Relaxed surfaces of AuTa3 (P4/nmm)

Miller indices refer to the conventional cell with roughly a = 3.3 Å, c = 13.6 Å. A slab's termination, or an adsorbate's site, needn't be the most stable one. Unless it was free, the lattice is the bulk crystal's, which may come from another functional.

A (001) slab (2 Au and 6 Ta atoms), relaxed in RPBE:
8
Lattice="3.3796 0 0 0 3.3796 0 0 0 26.1324" pbc="T T F"
Au 2.535 2.535 7.422
Ta 0.845 0.845 9.046
Ta 2.535 2.535 10.59
Ta 0.845 0.845 12.207
Ta 2.535 2.535 13.925
Ta 0.845 0.845 15.543
Ta 2.535 2.535 17.086
Au 0.845 0.845 18.71

A (001) slab with H added as an adsorbate (8 Au, 1 H and 24 Ta atoms), relaxed in RPBE with the first 16 atoms held:
33
Lattice="6.7592 0 0 0 6.7592 0 0 0 26.1324" pbc="T T F"
Au 2.535 2.535 6.172
Au 5.914 2.535 6.172
Au 2.535 5.914 6.172
Au 5.914 5.914 6.172
Ta 0.845 0.845 7.796
Ta 4.224 0.845 7.796
Ta 0.845 4.224 7.796
Ta 4.224 4.224 7.796
Ta 2.535 2.535 9.34
Ta 5.914 2.535 9.34
Ta 2.535 5.914 9.34
Ta 5.914 5.914 9.34
Ta 0.845 0.845 10.957
Ta 4.224 0.845 10.957
Ta 0.845 4.224 10.957
Ta 4.224 4.224 10.957
Ta 2.53 2.535 12.688
Ta 5.926 2.535 12.683
Ta 2.528 5.914 12.683
Ta 5.923 5.914 12.69
Ta 0.841 0.853 14.32
Ta 4.235 0.85 14.278
Ta 0.841 4.217 14.32
Ta 4.235 4.219 14.278
Ta 2.588 2.535 15.828
Ta 2.567 5.914 15.846
Ta 5.875 5.914 15.838
Ta 5.871 2.535 15.933
Au 0.87 0.785 17.428
Au 0.87 4.285 17.428
Au 4.153 0.809 17.509
Au 4.153 4.26 17.509
H 0.043 2.535 17.868

A (001) slab with H added as an adsorbate (8 Au, 1 H and 24 Ta atoms), relaxed in RPBE with the first 16 atoms held:
33
Lattice="6.7592 0 0 0 6.7592 0 0 0 26.1324" pbc="T T F"
Au 2.535 2.535 6.172
Au 5.914 2.535 6.172
Au 2.535 5.914 6.172
Au 5.914 5.914 6.172
Ta 0.845 0.845 7.796
Ta 4.224 0.845 7.796
Ta 0.845 4.224 7.796
Ta 4.224 4.224 7.796
Ta 2.535 2.535 9.34
Ta 5.914 2.535 9.34
Ta 2.535 5.914 9.34
Ta 5.914 5.914 9.34
Ta 0.845 0.845 10.957
Ta 4.224 0.845 10.957
Ta 0.845 4.224 10.957
Ta 4.224 4.224 10.957
Ta 2.535 2.53 12.695
Ta 5.914 2.538 12.684
Ta 2.535 5.919 12.695
Ta 5.914 5.911 12.684
Ta 0.843 0.845 14.311
Ta 4.227 0.845 14.311
Ta 0.868 4.224 14.292
Ta 4.201 4.224 14.292
Ta 5.914 2.588 15.813
Ta 5.914 5.861 15.813
Ta 2.535 2.5 15.898
Ta 2.535 5.949 15.898
Au 0.638 0.845 17.487
Au 4.432 0.845 17.487
Au 0.868 4.224 17.483
Au 4.202 4.224 17.483
H 2.535 0.845 17.676
